Relaxed structures from a DFT study of Sn on Ga's site at the threading mixed (a+c) dislocation in GaN (P63mc)

They can include metastable forms and reference structures, such as a clean host or a free molecule. Learned potentials proposed many of the starting structures, and made any amorphous part.

The defect in the dipole's cell (Ga335N336Sn, net moment 1 μB), relaxed in r2SCAN:
672
Lattice="19.2073 -19.3712 2.4399 18.9034 19.3712 -3.2153 0 0 10.3674" pbc="T T T"
N 16.955 11.994 -1.863
N 21.709 9.216 -1.775
N 20.17 11.985 -1.756
N 23.337 11.996 -1.794
N 15.484 14.841 -1.804
N 18.731 14.768 -1.655
N 21.924 14.763 -1.635
Ga 28.04 7.452 -1.514
Ga 13.677 10.165 -1.548
Ga 26.449 10.165 -1.375
N 20.634 17.535 -1.429
N 17.459 17.571 -1.437
Ga 16.893 10.117 -1.273
Ga 15.34 12.945 -1.312
Ga 24.911 7.427 -1.203
Ga 23.298 10.16 -1.18
Ga 24.938 12.917 -1.187
Ga 26.617 4.718 -1.13
Ga 18.545 7.351 -1.139
Ga 21.755 7.39 -1.085
Ga 20.114 10.133 -1.147
Ga 18.575 12.898 -1.125
Ga 21.775 12.907 -1.089
Ga 17.161 15.699 -0.994
Ga 20.331 4.614 -0.91
Ga 23.506 4.651 -0.936
Ga 20.363 15.672 -0.935
Ga 28.558 2.096 -0.758
Ga 25.444 1.917 -0.689
Ga 19.09 18.452 -0.708
Ga 35.36 0.972 -0.612
Ga 32.256 1.22 -0.565
Ga 19.138 1.823 -0.62
Ga 22.294 1.867 -0.627
Ga 30.322 -0.538 -0.457
N 32.548 4.77 -0.411
Ga 21.058 -0.927 -0.291
Ga 24.217 -0.89 -0.316
Ga 27.355 -0.811 -0.327
N 7.082 4.642 -0.278
Ga 12.851 0.536 -0.124
Ga 34.162 3.794 -0.127
N 10.355 4.575 -0.109
N 8.862 7.397 -0.06
Ga 26.211 -3.633 0.029
Ga 9.884 0.841 0.032
Ga 6.735 0.912 0.041
N 31.305 -4.395 0.128
Ga 3.574 0.92 0.053
N 10.523 10.207 0.102
N 12.118 7.324 0.223
Ga 16.793 -3.8 0.317
Ga 29.486 -3.562 0.252
Ga 5.446 3.697 0.265
Ga 8.655 3.664 0.333
N 29.544 4.797 0.266
Ga 28.021 -6.379 0.362
N 13.717 4.408 0.407
N 27.974 7.473 0.426
N 13.721 10.179 0.425
Ga 7.21 6.469 0.456
Ga 11.927 3.574 0.561
Ga 10.428 6.413 0.643
N 15.327 7.283 0.594
N 26.403 10.186 0.569
Ga 31.273 -6.291 0.732
N 12.201 -4.77 0.721
Ga 31.185 4.081 0.713
N 24.887 7.42 0.743
N 16.916 10.121 0.693
N 15.375 12.966 0.655
Ga 15.397 -6.587 0.829
N 26.588 4.69 0.813
N 18.563 7.331 0.824
N 20.113 10.135 0.81
N 23.276 10.168 0.769
N 18.573 12.916 0.834
N 24.893 12.948 0.762
N 10.64 -7.434 0.878
N 17.126 4.505 0.93
Ga 29.602 6.608 0.875
N 21.757 7.376 0.87
Ga 12.08 9.205 0.87
N 21.749 12.929 0.865
N 33.492 -1.655 1.019
N 23.518 4.623 1.015
Ga 13.672 6.288 1.021
N 17.137 15.726 0.966
N 20.326 15.704 1.021
N 20.359 4.582 1.05
Ga 28.016 9.276 1.056
Ga 13.695 12.053 1.077
N 7.548 -7.385 1.232
Ga 13.844 -4.064 1.182
N 28.628 2.005 1.177
Ga 15.275 9.173 1.192
N 19.049 18.493 1.245
Ga 12.274 -6.583 1.329
N 9.224 -4.664 1.264
Ga 33.14 -3.535 1.264
N 35.365 1.03 1.344
N 19.166 1.78 1.339
N 22.328 1.834 1.33
N 25.485 1.874 1.268
Ga 26.499 6.537 1.31
Ga 24.877 9.252 1.338
N 32.245 1.326 1.353
N 16.011 1.636 1.355
Ga 28.189 3.844 1.412
Ga 16.95 6.4 1.407
Ga 18.509 9.199 1.406
Ga 16.935 11.979 1.353
Ga 23.339 11.993 1.439
Ga 15.456 14.795 1.407
Ga 10.69 -9.238 1.493
N 6.159 -4.606 1.494
N 30.306 -0.554 1.456
Ga 23.368 6.482 1.519
Ga 21.715 9.226 1.455
Ga 20.158 11.976 1.47
N 11.203 -1.985 1.563
N 24.245 -0.926 1.639
N 27.375 -0.858 1.623
Ga 15.604 3.508 1.59
Ga 20.187 6.451 1.55
Ga 18.707 14.743 1.566
Ga 21.905 14.746 1.594
N 8.059 -1.849 1.683
N 14.766 -1.365 1.706
N 17.905 -1.059 1.725
N 21.083 -0.967 1.666
Ga 18.808 3.652 1.747
Ga 25.131 3.736 1.682
Ga 9.162 -6.503 1.775
Ga 10.829 -3.823 1.846
N 4.898 -1.831 1.76
Ga 35.153 -0.854 1.757
N 12.833 0.567 1.806
Ga 21.993 3.699 1.772
N 34.139 3.875 1.805
Ga 17.438 17.534 1.789
Ga 20.607 17.512 1.799
N 23.034 -3.713 1.948
Ga 32.123 -0.588 1.921
N 19.875 -3.751 2.022
N 26.241 -3.676 1.99
N 3.599 0.943 2.008
N 6.76 0.94 1.995
N 9.899 0.882 1.984
Ga 27.135 1.027 1.993
Ga 30.346 1.446 2.019
N 23.072 -14.723 2.125
Ga 7.766 -3.708 2.132
Ga 17.669 0.828 2.107
Ga 20.803 0.909 2.082
Ga 23.961 0.95 2.05
Ga 33.857 2.024 2.143
N 19.902 -14.72 2.191
N 21.623 -6.488 2.19
N 24.817 -6.46 2.175
N 29.505 -3.564 2.196
N 5.471 3.721 2.222
N 21.63 -11.979 2.27
N 24.829 -11.968 2.254
N 23.269 -9.225 2.262
N 26.487 -9.198 2.323
N 28.057 -6.401 2.327
N 16.771 -3.883 2.254
Ga 4.631 -3.691 2.253
Ga 14.654 0.576 2.252
N 8.687 3.699 2.296
N 16.782 -14.656 2.378
N 18.473 -11.968 2.427
N 20.093 -9.247 2.358
N 18.473 -6.539 2.371
Ga 19.556 -1.885 2.442
Ga 22.717 -1.841 2.388
Ga 25.88 -1.794 2.386
Ga 29.045 -1.675 2.371
Ga 12.881 -1.405 2.407
Ga 9.707 -1.003 2.385
N 7.233 6.489 2.416
Ga 19.619 -18.451 2.53
Ga 16.393 -2.036 2.534
Ga 3.351 -0.923 2.49
Ga 6.523 -0.93 2.451
N 11.961 3.596 2.519
N 31.066 3.768 2.531
N 16.934 -9.256 2.614
N 10.463 6.43 2.61
Ga 21.478 -15.682 2.725
N 15.33 -11.937 2.74
N 31.342 -6.295 2.71
Ga 21.492 -4.624 2.692
Ga 24.668 -4.585 2.671
Ga 11.565 1.698 2.716
Ga 2.051 1.849 2.735
Ga 8.387 1.818 2.726
Ga 5.216 1.852 2.713
Ga 18.337 -15.672 2.838
Ga 23.237 -7.372 2.846
N 15.338 -6.559 2.768
Ga 27.925 -4.5 2.802
N 29.541 6.551 2.811
N 12.116 9.197 2.843
Ga 20.061 -12.917 2.94
Ga 23.223 -12.907 2.854
Ga 21.696 -10.153 2.938
Ga 24.874 -10.125 2.913
Ga 26.442 -7.328 2.904
Ga 18.389 -4.685 2.858
Ga 7.101 4.615 2.944
Ga 32.677 4.709 2.861
Ga 28.084 -10.113 3.039
N 13.783 -9.238 3.003
Ga 20.088 -7.411 2.95
N 13.726 -3.779 2.999
N 13.733 6.298 2.999
N 27.967 9.248 2.996
Ga 18.55 -10.162 3.115
Ga 29.677 -7.274 3.144
Ga 10.36 4.531 3.103
N 13.717 12.063 3.051
Ga 16.935 -12.883 3.171
N 12.195 -11.892 3.187
Ga 16.966 -7.441 3.231
N 33.119 -3.533 3.214
Ga 8.85 7.38 3.157
N 15.306 9.17 3.164
N 12.212 -6.526 3.268
Ga 15.317 -4.721 3.326
N 28.086 3.752 3.344
N 26.444 6.494 3.254
N 24.849 9.236 3.285
Ga 10.488 10.193 3.314
N 16.958 11.988 3.32
Ga 15.409 -10.145 3.439
N 10.633 -9.205 3.434
Ga 31.368 -4.432 3.369
N 16.976 6.379 3.373
Ga 12.078 7.298 3.433
N 18.524 9.193 3.367
N 21.709 9.215 3.408
N 20.171 11.983 3.427
N 23.337 11.996 3.389
N 15.492 14.824 3.377
N 15.537 3.52 3.527
Ga 29.688 4.763 3.509
N 20.177 6.427 3.507
N 23.334 6.449 3.47
N 18.734 14.763 3.528
N 21.925 14.762 3.548
Ga 13.822 -12.807 3.57
N 25.061 3.681 3.629
Ga 13.756 4.418 3.643
Ga 13.676 10.163 3.636
Ga 13.838 -7.445 3.665
N 9.102 -6.461 3.718
N 35.117 -0.812 3.707
N 18.764 3.621 3.705
N 21.941 3.656 3.725
Ga 28.041 7.455 3.676
N 17.467 17.561 3.747
N 10.734 -3.739 3.782
N 32.101 -0.543 3.85
Ga 15.294 7.29 3.805
Ga 26.449 10.166 3.809
N 20.638 17.532 3.755
Ga 12.263 -10.107 3.861
N 27.061 0.97 3.948
N 30.238 1.296 3.943
Ga 16.894 10.114 3.911
Ga 15.344 12.935 3.871
Ga 12.349 -4.727 3.967
N 20.747 0.859 4.035
N 23.895 0.895 4.005
Ga 18.546 7.349 4.045
Ga 24.909 7.429 3.98
Ga 20.115 10.132 4.036
Ga 23.298 10.161 4.003
Ga 24.938 12.917 3.997
Ga 10.706 -7.415 4.122
N 7.7 -3.658 4.078
N 17.62 0.788 4.056
N 33.849 2.105 4.087
Ga 17.08 4.555 4.143
Ga 26.607 4.726 4.054
Ga 21.755 7.389 4.099
Ga 18.576 12.895 4.058
Ga 21.776 12.907 4.095
N 4.58 -3.652 4.205
Ga 33.474 -1.717 4.237
N 14.617 0.548 4.185
Ga 23.503 4.65 4.247
Ga 17.162 15.691 4.189
Ga 20.364 15.67 4.248
N 22.666 -1.893 4.342
N 25.834 -1.849 4.341
N 28.974 -1.771 4.33
N 12.827 -1.329 4.343
N 9.648 -0.952 4.345
Ga 20.331 4.614 4.274
N 19.506 -1.939 4.396
N 3.301 -0.882 4.444
N 6.465 -0.883 4.407
Ga 28.567 2.092 4.354
N 19.637 -18.42 4.485
Ga 7.575 -7.385 4.473
Ga 9.254 -4.69 4.507
N 16.391 -2.114 4.484
Ga 25.443 1.915 4.493
Ga 19.094 18.449 4.474
N 21.444 -4.663 4.644
N 24.642 -4.619 4.631
Ga 35.341 0.982 4.561
Ga 32.171 1.344 4.593
Ga 15.986 1.711 4.578
Ga 19.137 1.823 4.564
Ga 22.293 1.867 4.556
N 21.496 -15.659 4.678
Ga 6.153 -4.622 4.729
Ga 30.33 -0.533 4.686
N 11.502 1.782 4.674
N 2.004 1.89 4.688
N 5.173 1.892 4.667
N 8.348 1.866 4.683
N 18.344 -15.639 4.786
N 23.233 -12.89 4.808
N 23.219 -7.387 4.801
N 18.315 -4.739 4.803
N 27.916 -4.552 4.771
Ga 11.15 -2.073 4.796
N 32.608 4.854 4.777
N 20.056 -12.899 4.889
N 21.683 -10.15 4.889
N 24.881 -10.122 4.871
N 20.046 -7.428 4.897
N 26.446 -7.344 4.867
Ga 8.028 -1.883 4.909
Ga 14.737 -1.284 4.943
Ga 17.885 -0.997 4.947
Ga 21.058 -0.927 4.893
Ga 24.219 -0.889 4.867
Ga 27.361 -0.808 4.854
N 7.082 4.642 4.905
N 28.108 -10.113 5.005
Ga 4.87 -1.854 4.988
N 16.908 -12.857 5.112
N 18.518 -10.159 5.059
N 29.713 -7.291 5.117
Ga 12.85 0.536 5.06
Ga 34.164 3.808 5.056
N 10.355 4.575 5.074
N 8.862 7.397 5.124
Ga 18.102 -17.502 5.249
N 16.902 -7.466 5.174
Ga 23.01 -3.679 5.175
Ga 26.212 -3.634 5.212
Ga 9.884 0.84 5.216
Ga 3.573 0.92 5.236
Ga 6.735 0.912 5.224
N 15.203 -4.81 5.263
N 31.308 -4.4 5.313
Ga 19.863 -3.711 5.255
N 10.523 10.208 5.286
Ga 19.954 -14.753 5.426
Ga 23.107 -14.75 5.354
N 15.358 -10.152 5.379
Ga 21.623 -6.462 5.422
Ga 24.8 -6.432 5.401
Ga 29.483 -3.557 5.43
Ga 5.447 3.696 5.448
N 29.557 4.829 5.445
N 12.118 7.324 5.407
N 13.76 -12.826 5.505
Ga 21.66 -11.99 5.503
Ga 24.838 -11.977 5.48
Ga 23.275 -9.215 5.492
Ga 26.473 -9.192 5.545
Ga 28.021 -6.381 5.547
Ga 16.794 -3.799 5.5
Ga 8.656 3.664 5.517
Ga 16.856 -14.702 5.622
Ga 20.119 -9.238 5.595
N 13.765 -7.474 5.604
Ga 18.496 -6.509 5.612
N 13.718 4.408 5.591
Ga 7.211 6.47 5.64
N 27.981 7.479 5.615
N 13.721 10.179 5.609
Ga 18.524 -11.984 5.667
Ga 11.928 3.574 5.744
Ga 31.19 3.92 5.695
N 12.201 -10.128 5.8
Ga 10.428 6.413 5.827
N 15.327 7.283 5.778
N 26.402 10.189 5.753
N 15.376 12.963 5.839
Ga 16.984 -9.264 5.855
Ga 31.273 -6.295 5.915
N 12.202 -4.769 5.905
N 24.885 7.426 5.926
N 16.916 10.121 5.877
N 24.892 12.949 5.945
Ga 15.396 -11.965 5.984
Ga 15.398 -6.586 6.012
N 26.572 4.707 5.994
N 18.563 7.331 6.008
N 20.113 10.135 5.993
N 23.274 10.171 5.953
N 18.573 12.915 6.018
N 21.749 12.929 6.048
N 10.641 -7.432 6.061
N 17.125 4.505 6.114
Ga 29.62 6.609 6.058
N 21.756 7.377 6.053
Ga 12.08 9.205 6.054
N 17.136 15.723 6.15
Ga 13.843 -9.265 6.247
N 33.509 -1.701 6.192
N 20.357 4.582 6.234
N 23.514 4.626 6.198
Ga 13.672 6.288 6.204
Ga 28.017 9.281 6.238
N 20.326 15.704 6.204
N 28.56 2.037 6.308
Ga 13.695 12.053 6.261
Ga 12.272 -11.926 6.432
N 7.549 -7.384 6.415
N 9.224 -4.664 6.447
Ga 13.845 -4.063 6.365
Ga 33.141 -3.568 6.434
Ga 15.275 9.173 6.376
N 19.046 18.493 6.428
Ga 12.274 -6.582 6.512
N 35.41 1.012 6.518
N 16.01 1.636 6.539
N 19.165 1.78 6.523
N 22.323 1.835 6.513
N 25.471 1.88 6.451
Ga 26.499 6.55 6.493
Ga 24.876 9.256 6.522
Ga 16.935 11.978 6.538
N 30.314 -0.528 6.627
N 32.394 1.199 6.55
Ga 28.188 3.89 6.562
Ga 16.95 6.4 6.59
Ga 18.509 9.198 6.589
Ga 21.715 9.227 6.639
Ga 23.339 11.995 6.623
Ga 15.456 14.792 6.592
Ga 10.69 -9.236 6.676
N 6.16 -4.606 6.677
N 11.203 -1.985 6.746
Ga 20.187 6.452 6.734
Ga 23.367 6.484 6.703
Ga 20.158 11.976 6.654
N 21.083 -0.966 6.85
N 24.244 -0.923 6.822
N 27.373 -0.841 6.805
Ga 15.603 3.509 6.773
Ga 18.707 14.743 6.75
Ga 21.904 14.747 6.778
N 4.9 -1.832 6.943
N 8.06 -1.849 6.866
N 14.767 -1.364 6.889
N 17.906 -1.058 6.909
Ga 35.159 -0.866 6.933
Ga 18.806 3.652 6.931
Ga 25.127 3.741 6.867
Ga 9.162 -6.502 6.959
Ga 10.829 -3.822 7.03
N 12.833 0.567 6.989
Ga 21.99 3.7 6.955
N 34.14 3.851 6.994
Ga 17.436 17.532 6.971
Ga 20.606 17.512 6.982
N 23.035 -3.712 7.132
Ga 32.143 -0.658 7.086
N 18.054 -17.454 7.2
N 19.876 -3.75 7.206
N 26.242 -3.671 7.173
N 3.604 0.942 7.191
N 6.762 0.94 7.178
N 9.899 0.882 7.167
Ga 23.953 0.951 7.233
Ga 27.112 1.041 7.177
Sn 30.438 1.64 7.202
N 23.074 -14.723 7.308
Ga 7.766 -3.708 7.315
Ga 17.668 0.829 7.29
Ga 20.8 0.91 7.265
Ga 33.933 1.995 7.33
N 19.906 -14.719 7.375
N 24.83 -11.967 7.438
N 23.271 -9.224 7.446
N 21.625 -6.487 7.374
N 24.818 -6.458 7.358
N 16.773 -3.881 7.437
Ga 4.631 -3.691 7.437
N 29.505 -3.546 7.373
Ga 14.654 0.576 7.435
N 5.472 3.721 7.406
N 21.632 -11.979 7.454
N 20.095 -9.245 7.542
N 26.488 -9.196 7.507
N 28.059 -6.396 7.512
Ga 29.043 -1.656 7.545
N 8.687 3.7 7.48
N 16.795 -14.65 7.564
N 18.477 -11.964 7.612
N 18.476 -6.535 7.555
Ga 19.557 -1.885 7.625
Ga 22.717 -1.841 7.571
Ga 25.881 -1.789 7.567
Ga 12.882 -1.406 7.591
Ga 9.708 -1.003 7.569
Ga 6.523 -0.93 7.635
N 7.233 6.489 7.6
Ga 19.615 -18.45 7.71
Ga 16.394 -2.035 7.717
Ga 3.352 -0.923 7.673
N 11.961 3.596 7.703
N 31.024 3.75 7.653
N 16.941 -9.247 7.797
N 10.464 6.431 7.793
Ga 21.48 -15.682 7.909
N 15.34 -11.915 7.925
N 31.342 -6.295 7.893
Ga 21.493 -4.623 7.875
Ga 24.67 -4.583 7.854
Ga 11.565 1.698 7.9
Ga 2.059 1.848 7.918
Ga 8.388 1.818 7.91
Ga 5.219 1.851 7.896
Ga 18.341 -15.672 8.021
Ga 23.224 -12.906 8.037
Ga 23.238 -7.37 8.029
N 15.34 -6.554 7.951
Ga 18.39 -4.682 8.042
Ga 27.929 -4.491 7.982
Ga 32.642 4.661 8.001
N 29.541 6.539 8.001
N 12.116 9.198 8.026
Ga 20.062 -12.917 8.123
Ga 21.697 -10.152 8.122
Ga 24.875 -10.124 8.097
Ga 20.089 -7.409 8.134
Ga 26.443 -7.325 8.087
Ga 7.101 4.615 8.127
Ga 28.084 -10.112 8.223
N 13.787 -9.229 8.187
N 13.726 -3.776 8.182
N 13.733 6.298 8.183
N 27.967 9.246 8.18
N 13.717 12.067 8.235
Ga 18.552 -10.16 8.298
Ga 29.678 -7.272 8.328
Ga 10.36 4.532 8.287
Ga 8.85 7.38 8.34
N 15.306 9.172 8.348
Ga 16.935 -12.877 8.351
N 12.201 -11.873 8.371
Ga 16.969 -7.435 8.415
N 33.121 -3.542 8.393
N 26.444 6.489 8.438
N 12.212 -6.522 8.452
Ga 15.317 -4.717 8.509
N 28.095 3.738 8.516
N 24.849 9.234 8.469
Ga 10.488 10.195 8.498
Ga 15.415 -10.133 8.623
N 10.632 -9.197 8.617
Ga 31.37 -4.433 8.555
N 16.976 6.38 8.556
Ga 12.079 7.299 8.617
N 18.523 9.195 8.551
N 15.537 3.52 8.71
Ga 29.691 4.752 8.691
N 20.177 6.427 8.691
N 23.334 6.45 8.653
Ga 13.826 -12.783 8.768
Ga 13.839 -7.438 8.848
N 25.065 3.682 8.814
Ga 13.756 4.418 8.827
N 9.101 -6.458 8.902
N 35.109 -0.819 8.887
N 18.764 3.621 8.889
N 21.943 3.656 8.909
Ga 12.263 -10.094 9.044
N 10.734 -3.737 8.966
N 32.074 -0.592 9.029
Ga 15.294 7.291 8.988
N 27.075 0.977 9.137
Ga 12.349 -4.724 9.151
N 17.62 0.788 9.24
N 20.748 0.859 9.219
N 23.898 0.895 9.189
Ga 10.706 -7.41 9.306
N 7.699 -3.657 9.262
N 30.298 1.368 9.253
N 33.86 2.083 9.275
Ga 17.081 4.556 9.327
N 4.579 -3.651 9.389
Ga 33.475 -1.738 9.425
N 14.617 0.548 9.368
N 22.665 -1.893 9.526
N 25.83 -1.847 9.522
N 28.967 -1.751 9.498
N 12.826 -1.328 9.527
N 9.648 -0.951 9.529
N 19.505 -1.94 9.58
N 3.299 -0.881 9.628
N 6.464 -0.883 9.591
N 19.654 -18.425 9.666
Ga 7.574 -7.383 9.656
Ga 9.253 -4.688 9.691
N 16.39 -2.114 9.668
N 21.443 -4.664 9.827
N 24.642 -4.619 9.814
Ga 15.986 1.712 9.761
N 21.498 -15.659 9.862
Ga 6.152 -4.621 9.913
N 11.502 1.783 9.858
N 2.004 1.889 9.872
N 5.173 1.892 9.851
N 8.348 1.867 9.867
N 18.346 -15.642 9.972
N 23.233 -12.89 9.992
N 23.219 -7.386 9.984
N 18.313 -4.741 9.987
N 27.918 -4.547 9.953
Ga 11.15 -2.072 9.98
N 20.055 -12.9 10.073
N 21.683 -10.15 10.073
N 24.881 -10.121 10.055
N 20.044 -7.43 10.081
N 26.447 -7.342 10.051
Ga 8.027 -1.882 10.093
Ga 14.737 -1.284 10.127
Ga 17.884 -0.997 10.131
N 18.515 -10.162 10.243
N 28.109 -10.112 10.189
Ga 4.869 -1.854 10.171
N 16.905 -12.863 10.294
N 29.714 -7.289 10.301
Ga 18.127 -17.508 10.429
N 16.899 -7.471 10.358
N 15.201 -4.811 10.447
Ga 19.861 -3.712 10.439
Ga 23.009 -3.679 10.359
Ga 23.108 -14.75 10.537
Ga 19.955 -14.754 10.609
N 15.353 -10.163 10.566
Ga 21.622 -6.463 10.606
Ga 24.8 -6.432 10.584
N 13.75 -12.856 10.708
Ga 21.659 -11.99 10.687
Ga 24.838 -11.977 10.663
Ga 23.275 -9.215 10.676
Ga 26.473 -9.192 10.729
Ga 16.854 -14.707 10.802
Ga 18.521 -11.988 10.85
Ga 20.117 -9.239 10.778
N 13.764 -7.477 10.789
Ga 18.494 -6.512 10.796
N 12.2 -10.134 10.984
Ga 16.98 -9.27 11.04
Ga 15.39 -11.981 11.166
Ga 13.841 -9.269 11.431
Ga 12.268 -11.932 11.616
N 18.058 -17.457 12.384
